Relaxed structures from a DFT study of a Ge dangling bond (backed by two Ge and one O) near the interface of SiO2 on Ge(001)

They can include metastable forms and reference structures, such as a clean host or a free molecule. Learned potentials proposed many of the starting structures, and made any amorphous part.

A reaction's end (Ge96H5O72Si30, net moment 1 μB), relaxed in r2SCAN:
203
Lattice="11.3532 0 0 0 11.3532 0 -0.0758 -0.4005 28.642" pbc="T T T"
O 0.017 5.684 0.361
O 5.676 11.209 0.365
Ge 9.858 10.101 0.645
Ge 6.97 6.85 0.803
Ge 10.303 4.364 0.871
Ge 4.542 10.038 1.043
Ge 6.728 1.103 1.055
Ge 2.035 1.839 1.113
Ge 3.676 3.682 1.052
Ge 1.163 6.775 1.159
Ge 8.46 5.444 2.153
Ge 11.195 8.563 2.159
Ge 0.078 2.727 2.29
Ge 5.68 8.322 2.308
Ge 8.465 11.255 2.279
Ge 5.489 2.714 2.367
Ge 2.732 5.448 2.439
Ge 2.887 11.279 2.371
Ge 9.84 7.002 3.578
Ge 1.358 9.826 3.642
Ge 9.924 1.316 3.653
Ge 7.054 4.097 3.656
Ge 4.216 6.929 3.706
Ge 7.116 9.758 3.717
Ge 4.248 1.256 3.881
Ge 1.34 4.097 3.882
Ge 8.48 2.701 5.089
Ge 5.664 5.529 5.106
Ge 11.242 5.604 5.11
Ge 8.497 8.342 5.128
Ge 2.77 8.381 5.074
Ge 11.323 11.236 5.094
Ge 2.792 2.675 5.239
Ge 5.691 11.163 5.178
Ge 7.095 1.272 6.549
Ge 9.856 4.152 6.524
Ge 7.052 6.95 6.54
Ge 1.359 6.979 6.529
Ge 4.195 9.766 6.535
Ge 9.914 9.791 6.512
Ge 1.352 1.26 6.587
Ge 4.245 4.127 6.554
Ge 11.288 2.726 7.939
Ge 2.801 5.55 7.933
Ge 5.617 8.353 7.945
Ge 8.494 11.192 7.944
Ge 5.645 2.687 7.961
Ge 8.453 5.539 7.971
Ge 11.317 8.402 7.966
Ge 2.784 11.19 7.972
Ge 9.9 1.271 9.337
Ge 1.4 4.112 9.349
Ge 7.038 9.781 9.347
Ge 4.214 1.256 9.375
Ge 7.043 4.117 9.381
Ge 4.212 6.947 9.376
Ge 9.88 6.972 9.37
Ge 1.373 9.801 9.413
Ge 8.464 2.653 10.74
Ge -0.007 5.553 10.743
Ge 11.308 -0.082 10.807
Ge 2.773 2.662 10.802
Ge 5.62 5.525 10.801
Ge 2.808 8.376 10.793
Ge 8.439 8.384 10.79
Ge 5.627 11.184 10.793
Ge 9.893 4.102 12.067
Ge 7.062 1.243 12.19
Ge 4.22 4.071 12.198
Ge 1.397 6.969 12.192
Ge 7.006 6.98 12.221
Ge 4.186 9.803 12.24
Ge 9.843 9.854 12.174
Ge 1.311 1.334 12.292
Ge 8.474 5.489 13.506
Ge 11.307 8.463 13.512
Ge 5.657 2.627 13.606
Ge 2.829 5.515 13.586
Ge 8.414 -0.158 13.69
Ge 2.736 -0.145 13.668
Ge 5.579 8.369 13.693
Ge 11.059 2.909 13.95
H 9.973 3.864 14.648
Ge 9.962 6.913 14.811
Ge 7.133 4.037 14.961
Ge 4.205 1.231 15.051
Ge 1.414 4.227 15.121
Ge 4.175 6.925 15.102
Ge 1.392 9.722 15.098
Ge 7.006 9.742 15.142
Ge 9.855 1.141 15.212
Ge 3.1 2.98 16.33
Ge 5.545 5.269 16.32
Ge 0.416 6.167 16.254
Ge 2.278 7.83 16.348
Ge 8.732 8.394 16.263
Ge 5.539 -0.186 16.534
Ge 8.732 2.902 16.479
Ge 11.055 10.812 16.522
O 9.979 4.118 16.864
O 4.303 4.152 16.912
O 10.005 9.441 16.869
O 6.61 0.925 17.4
H 9.774 4.45 17.748
O 6.521 5.626 17.775
O 8.265 7.632 17.774
H 2.58 8.209 17.796
O 4.601 10.367 17.836
O 2.464 2.346 17.869
O 11.017 6.303 17.871
O 5.673 8.005 18.142
O -0.045 -0.052 18.217
O 8.271 2.677 18.187
Si 6.943 7.036 18.459
Si 6.969 1.862 18.672
O 1.278 4.536 18.753
Si 5.173 9.319 18.939
O 5.779 2.869 19.04
Si 2.213 3.288 19.153
Si 0.232 5.661 19.234
O 8.979 10.55 19.375
Si 10.585 10.71 19.546
O 3.546 3.957 19.742
O 6.446 9.907 19.718
O 11.135 9.235 19.914
O 7.244 1.022 20.017
O 4.059 8.867 20.003
O 10.398 4.95 20.073
O 0.933 6.856 20.063
O 7.286 6.991 20.061
Si 5.056 3.717 20.184
Si 7.644 10.83 20.234
O 1.581 2.425 20.367
O 5.636 5.181 20.436
O 10.884 0.361 20.777
Si 0.55 8.211 20.861
O 9.605 2.638 21.173
Si 6.9 5.848 21.152
Si 9.609 4.251 21.299
O 8.092 4.771 21.273
Si 3.438 8.39 21.41
O 1.904 8.903 21.421
O 3.41 6.766 21.538
O 5.133 2.991 21.629
O 7.86 10.572 21.809
Si 10.46 1.448 21.886
Si 1.619 2.902 21.921
O 1.68 4.548 21.878
O 11.049 7.73 22.157
Si 2.673 5.692 22.515
O 0.367 2.162 22.601
O 6.485 6.346 22.647
O 4.263 9.065 22.627
O 10.336 4.627 22.702
O 2.891 2.421 22.778
Si 4.254 3.271 22.96
O 9.655 0.679 23.06
Si 8.182 0.04 23.167
O 3.86 4.828 23.218
O 7.167 1.278 23.39
O 1.76 6.588 23.51
O 4.856 0.136 23.598
Si 0.356 7.411 23.608
Si 4.377 9.99 23.949
O 8.338 5.326 24.13
O 5.099 2.71 24.196
Si 9.925 5.137 24.177
Si 7.069 6.298 24.169
Si 5.805 1.262 24.255
O 0.605 8.84 24.302
O 7.993 10.36 24.394
O 10.677 6.533 24.476
O 7.541 7.79 24.538
O 2.92 10.142 24.614
O 5.514 9.386 24.943
Si 7.116 9.224 25.138
Si 1.645 9.486 25.335
O 10.244 4.106 25.384
O 6.146 5.705 25.386
O 6.122 0.99 25.826
O 8.325 2.425 26.061
O 0.833 10.577 26.224
O 2.215 8.298 26.277
Si 9.233 3.67 26.575
H 9.692 7.9 26.64
O 7.535 9.244 26.712
Si 6.912 2.04 26.773
Si 6.566 4.967 26.79
O 6.046 3.427 26.868
O 8.2 4.902 26.922
Si 8.694 8.48 27.564
Si 0.843 10.853 27.823
O 9.985 3.225 27.926
Si 2.472 8.345 27.863
O 1.712 0.836 28.085
O 5.971 5.756 28.082
O 7.263 1.456 28.223
O 3.978 8.813 28.192
H 3.947 3.636 28.257
O 2.127 6.904 28.468
O 1.488 9.498 28.499
O 10.777 -0.324 28.575
O 8.114 7.388 28.585

A reaction's end (Ge96H5O72Si30, net moment 1 μB), relaxed in HSE06:
203
Lattice="11.3532 0 0 0 11.3532 0 -0.0758 -0.4005 28.642" pbc="T T T"
O 0.009 5.717 0.36
O 5.662 11.236 0.365
Ge 9.846 10.129 0.648
Ge 6.971 6.889 0.795
Ge 10.304 4.404 0.885
Ge 6.718 1.129 1.037
Ge 3.673 3.709 1.031
Ge 4.532 10.063 1.032
Ge 2.027 1.868 1.086
Ge 1.163 6.812 1.125
Ge 11.2 8.594 2.147
Ge 8.466 5.492 2.153
Ge 0.085 2.758 2.287
Ge 5.683 8.357 2.302
Ge 8.462 11.295 2.274
Ge 5.489 2.747 2.351
Ge 2.738 5.488 2.412
Ge 2.88 11.311 2.351
Ge 9.928 1.35 3.65
Ge 7.056 4.133 3.647
Ge 9.85 7.041 3.58
Ge 1.36 9.861 3.634
Ge 4.222 6.959 3.697
Ge 7.122 9.792 3.713
Ge 4.25 1.287 3.865
Ge 1.354 4.135 3.869
Ge 8.48 2.731 5.077
Ge 5.662 5.553 5.101
Ge 11.252 5.635 5.101
Ge 2.771 8.408 5.058
Ge 8.504 8.376 5.128
Ge 11.32 11.261 5.088
Ge 2.801 2.707 5.229
Ge 5.694 11.195 5.165
Ge 7.102 1.301 6.543
Ge 9.865 4.18 6.513
Ge 1.371 7.007 6.526
Ge 7.06 6.972 6.535
Ge 4.2 9.794 6.52
Ge 9.923 9.817 6.525
Ge 1.356 1.289 6.576
Ge 4.253 4.15 6.564
Ge 11.291 2.751 7.929
Ge 2.795 5.565 7.935
Ge 5.618 8.374 7.929
Ge 8.493 11.217 7.944
Ge 5.655 2.703 7.963
Ge 8.459 5.554 7.964
Ge 11.318 8.406 7.97
Ge 2.786 11.211 7.953
Ge 9.895 1.311 9.339
Ge 7.039 9.796 9.344
Ge 4.213 1.274 9.368
Ge 1.388 4.133 9.365
Ge 7.061 4.129 9.39
Ge 4.22 6.965 9.366
Ge 9.89 6.966 9.383
Ge 1.376 9.821 9.399
Ge 11.292 -0.081 10.773
Ge 2.78 2.676 10.787
Ge 8.469 2.675 10.777
Ge 5.624 5.535 10.789
Ge 11.315 5.53 10.787
Ge 2.81 8.386 10.772
Ge 8.43 8.371 10.773
Ge 5.61 11.183 10.777
Ge 9.838 9.849 12.14
Ge 7.044 1.238 12.178
Ge 4.233 4.08 12.194
Ge 9.912 4.058 12.191
Ge 1.402 6.971 12.169
Ge 7.016 6.969 12.235
Ge 4.199 9.781 12.24
Ge 1.351 1.289 12.257
Ge 8.482 5.489 13.535
Ge 11.315 8.475 13.473
Ge 2.733 -0.186 13.648
Ge 5.64 2.612 13.61
Ge 2.819 5.517 13.564
Ge 8.376 11.153 13.642
Ge 11.273 2.67 13.714
Ge 5.569 8.353 13.699
Ge 9.934 6.986 14.791
Ge 4.145 1.236 15.037
Ge 7.074 4.09 14.977
Ge 1.347 4.215 15.034
Ge 9.841 1.139 15.1
Ge 4.137 6.927 15.108
Ge 1.351 9.731 15.1
Ge 6.963 9.763 15.152
Ge 0.416 6.203 16.175
Ge 3.013 2.978 16.304
Ge 5.467 5.274 16.343
Ge 8.683 8.42 16.268
Ge 8.525 2.719 16.423
Ge 2.259 7.858 16.368
Ge 5.47 -0.167 16.532
Ge 10.993 10.819 16.493
O 10.14 3.723 16.862
O 4.247 4.113 16.862
O 9.935 9.474 16.905
H 10.196 4.673 17.28
O 6.49 1.011 17.393
H 10.686 3.172 17.441
O 10.793 5.92 17.742
O 8.24 7.554 17.737
O 6.427 5.613 17.812
H 2.522 8.176 17.838
O 2.377 2.365 17.862
O 4.587 10.376 17.862
O 5.681 8.02 18.132
O 11.259 0.002 18.177
O 8.248 2.608 18.172
Si 6.916 7.014 18.46
Si 6.891 1.888 18.692
O 1.092 4.407 18.854
Si 5.173 9.319 18.939
O 5.787 2.975 19.072
Si 2.204 3.283 19.174
Si 0.07 5.593 19.218
O 8.934 10.665 19.346
Si 10.54 10.778 19.513
O 3.517 4.1 19.584
O 6.447 9.89 19.723
O 0.757 6.912 19.828
O 11.036 9.294 19.909
O 7.121 1.028 20.025
O 4.072 8.845 19.999
O 10.265 4.997 20.148
O 7.269 6.963 20.061
Si 4.972 3.797 20.168
Si 7.604 10.859 20.229
O 1.773 2.386 20.446
O 5.557 5.229 20.537
O 10.873 0.441 20.723
Si 0.485 8.218 20.764
O 9.539 2.654 21.202
Si 6.853 5.88 21.201
O 1.858 8.899 21.273
Si 9.517 4.261 21.373
O 7.997 4.76 21.357
Si 3.391 8.41 21.383
O 3.34 6.791 21.539
O 4.896 2.994 21.565
O 7.865 10.585 21.788
Si 10.433 1.472 21.874
O 1.69 4.558 21.876
Si 1.635 2.912 21.977
O 11.078 7.691 22.095
Si 2.653 5.713 22.539
O 0.333 2.2 22.57
O 4.162 9.12 22.611
O 6.468 6.426 22.683
O 10.278 4.629 22.75
O 9.666 0.66 23.038
O 2.814 2.479 22.976
Si 4.201 3.307 22.992
Si 8.185 0.044 23.15
O 3.851 4.874 23.241
O 7.18 1.29 23.347
O 1.733 6.589 23.532
O 4.847 0.189 23.558
Si 0.349 7.44 23.578
Si 4.338 10.056 23.924
O 5.164 2.765 24.137
Si 5.822 1.296 24.212
Si 9.892 5.192 24.212
O 8.309 5.387 24.163
Si 7.036 6.349 24.212
O 0.622 8.882 24.23
O 10.645 6.598 24.447
O 7.977 10.377 24.373
O 7.502 7.833 24.595
O 2.893 10.236 24.601
O 5.483 9.443 24.899
Si 7.078 9.281 25.149
Si 1.624 9.543 25.302
O 10.227 4.182 25.426
O 6.114 5.741 25.415
O 6.129 1.026 25.779
O 8.32 2.465 26.057
O 2.212 8.363 26.235
O 0.79 10.612 26.187
Si 9.211 3.709 26.6
H 9.648 8.015 26.602
O 7.494 9.347 26.715
Si 6.903 2.068 26.752
O 6.023 3.443 26.844
Si 6.535 4.984 26.811
O 8.164 4.923 26.939
Si 8.653 8.557 27.551
Si 2.453 8.387 27.827
Si 0.812 10.89 27.789
O 9.952 3.26 27.948
O 1.673 0.873 28.06
O 5.948 5.738 28.121
O 7.234 1.469 28.193
H 3.944 3.659 28.234
O 3.955 8.832 28.189
O 2.079 6.945 28.404
O 10.745 -0.311 28.534
O 8.058 7.416 28.499
O 1.474 9.543 28.455

A reaction's end (Ge96H5O72Si30, net moment 1 μB), relaxed in HSE06:
203
Lattice="11.3532 0 0 0 11.3532 0 -0.0758 -0.4005 28.642" pbc="T T T"
O 11.307 5.718 0.39
O 5.628 11.222 0.375
Ge 9.846 10.119 0.634
Ge 6.923 6.873 0.801
Ge 10.263 4.387 0.896
Ge 6.687 1.113 1.045
Ge 3.637 3.691 1.046
Ge 4.503 10.047 1.049
Ge 1.991 1.851 1.101
Ge 1.128 6.799 1.141
Ge 8.416 5.47 2.157
Ge 11.168 8.583 2.156
Ge 0.043 2.742 2.297
Ge 5.638 8.332 2.319
Ge 8.433 11.268 2.262
Ge 5.449 2.723 2.362
Ge 2.696 5.467 2.423
Ge 2.843 11.293 2.364
Ge 9.802 7.028 3.576
Ge 1.317 9.845 3.646
Ge 9.878 1.331 3.65
Ge 7.004 4.115 3.652
Ge 4.169 6.942 3.709
Ge 7.084 9.774 3.712
Ge 4.206 1.27 3.877
Ge 1.307 4.119 3.879
Ge 8.431 2.717 5.08
Ge 5.614 5.539 5.107
Ge 11.2 5.623 5.102
Ge 2.722 8.394 5.072
Ge 8.46 8.361 5.13
Ge 11.274 11.25 5.093
Ge 2.755 2.692 5.235
Ge 5.652 11.176 5.169
Ge 7.051 1.287 6.545
Ge 9.805 4.173 6.511
Ge 1.311 6.993 6.53
Ge 7.009 6.961 6.534
Ge 4.149 9.782 6.524
Ge 9.872 9.808 6.524
Ge 1.305 1.279 6.577
Ge 4.2 4.139 6.566
Ge 11.232 2.744 7.918
Ge 2.742 5.558 7.939
Ge 5.568 8.363 7.927
Ge 5.611 2.699 7.963
Ge 8.406 5.553 7.968
Ge 11.269 8.405 7.973
Ge 2.735 11.201 7.955
Ge 8.449 11.213 7.95
Ge 9.851 1.31 9.341
Ge 1.311 4.131 9.348
Ge 6.982 9.79 9.333
Ge 4.162 1.27 9.357
Ge 7.012 4.122 9.392
Ge 4.164 6.962 9.366
Ge 9.833 6.974 9.382
Ge 1.321 9.817 9.407
Ge 11.248 -0.075 10.786
Ge 2.714 2.68 10.752
Ge 8.435 2.683 10.777
Ge 5.57 5.539 10.787
Ge 11.263 5.545 10.785
Ge 2.764 8.385 10.78
Ge 8.386 8.399 10.776
Ge 5.569 11.188 10.766
Ge 7.004 1.243 12.16
Ge 1.322 1.298 12.249
Ge 4.124 4.089 12.159
Ge 9.856 4.091 12.189
Ge 1.331 6.988 12.184
Ge 6.977 6.97 12.21
Ge 4.149 9.799 12.231
Ge 9.771 9.887 12.161
Ge 5.544 2.62 13.515
Ge 11.243 8.497 13.476
Ge 2.771 5.546 13.575
Ge 8.412 5.504 13.55
Ge 2.706 -0.165 13.67
Ge 8.351 -0.126 13.685
Ge 11.253 2.703 13.674
Ge 5.542 8.374 13.659
Ge 9.925 6.956 14.795
Ge 6.937 4.048 14.881
Ge 4.169 1.25 15.027
Ge 9.822 1.267 15.104
Ge 4.116 6.957 15.082
Ge 1.29 9.75 15.084
Ge 6.948 9.757 15.117
Ge 0.962 3.869 15.566
Ge 0.393 6.173 16.202
Ge 8.685 8.437 16.23
Ge 3.075 2.976 16.337
Ge 8.572 2.989 16.324
Ge 5.462 5.318 16.307
Ge 2.222 7.858 16.319
O 9.498 4.504 16.368
Ge 5.525 -0.139 16.519
Ge 10.972 10.913 16.483
H 0.209 3.042 16.653
O 9.871 9.585 16.809
O 4.207 4.219 16.874
H 9.695 4.845 17.252
O 6.61 0.976 17.361
O 6.441 5.679 17.75
O 8.257 7.618 17.722
O 10.952 6.131 17.826
H 2.514 8.203 17.778
O 4.599 10.419 17.825
O 2.588 2.313 17.924
O 8.308 2.729 18.058
O 5.701 8.085 18.125
O 11.279 -0.018 18.183
Si 6.931 7.067 18.431
Si 7.026 1.915 18.613
O 1.318 4.498 18.759
Si 5.184 9.382 18.93
O 5.849 2.917 19.032
Si 2.295 3.282 19.173
Si 0.249 5.615 19.21
O 8.999 10.526 19.388
Si 10.598 10.732 19.527
O 3.608 4.01 19.728
O 6.437 10.003 19.708
O 7.354 1.082 19.945
O 0.933 6.883 19.942
O 11.171 9.266 19.888
O 7.287 7.012 20.029
O 4.09 8.896 19.994
O 10.477 4.937 20.133
Si 5.105 3.73 20.186
Si 7.669 10.881 20.213
O 1.689 2.422 20.398
O 5.696 5.175 20.482
O 10.898 0.396 20.745
Si 0.578 8.208 20.802
O 9.615 2.657 21.202
Si 6.952 5.888 21.153
Si 9.653 4.266 21.339
O 8.16 4.839 21.286
Si 3.46 8.412 21.392
O 1.925 8.902 21.367
O 3.435 6.79 21.526
O 5.121 2.968 21.611
O 7.853 10.635 21.79
Si 10.485 1.461 21.878
Si 1.662 2.915 21.941
O 1.726 4.56 21.881
O 11.11 7.702 22.11
Si 2.717 5.708 22.507
O 0.397 2.169 22.585
O 6.544 6.402 22.643
O 4.257 9.102 22.616
O 2.906 2.451 22.843
O 10.366 4.614 22.753
O 9.689 0.676 23.045
Si 4.281 3.287 22.959
Si 8.206 0.066 23.157
O 3.913 4.852 23.195
O 7.205 1.308 23.402
O 1.804 6.599 23.504
O 4.885 0.169 23.584
Si 0.404 7.424 23.576
Si 4.391 10.029 23.934
O 8.373 5.374 24.148
Si 5.835 1.289 24.248
O 5.147 2.742 24.183
Si 9.955 5.169 24.206
Si 7.098 6.334 24.173
O 0.651 8.864 24.247
O 8.011 10.376 24.369
O 10.723 6.564 24.461
O 7.557 7.821 24.56
O 2.942 10.189 24.61
O 5.53 9.419 24.918
Si 7.128 9.26 25.131
Si 1.659 9.52 25.306
O 10.252 4.159 25.434
O 6.162 5.731 25.372
O 6.132 1.018 25.819
O 8.32 2.462 26.078
O 0.829 10.598 26.19
O 2.222 8.335 26.252
Si 9.221 3.706 26.6
H 9.637 7.87 26.659
O 7.542 9.304 26.701
Si 6.903 2.073 26.774
Si 6.555 4.993 26.782
O 6.034 3.456 26.855
O 8.184 4.931 26.94
Si 8.663 8.506 27.569
Si 2.44 8.36 27.843
Si 0.82 10.873 27.789
O 9.948 3.249 27.956
O 1.673 0.859 28.073
O 5.949 5.775 28.072
O 7.219 1.484 28.226
O 3.942 8.793 28.218
H 3.914 3.643 28.25
O 2.049 6.922 28.421
O 10.751 -0.321 28.533
O 1.468 9.524 28.467
O 8.032 7.469 28.614
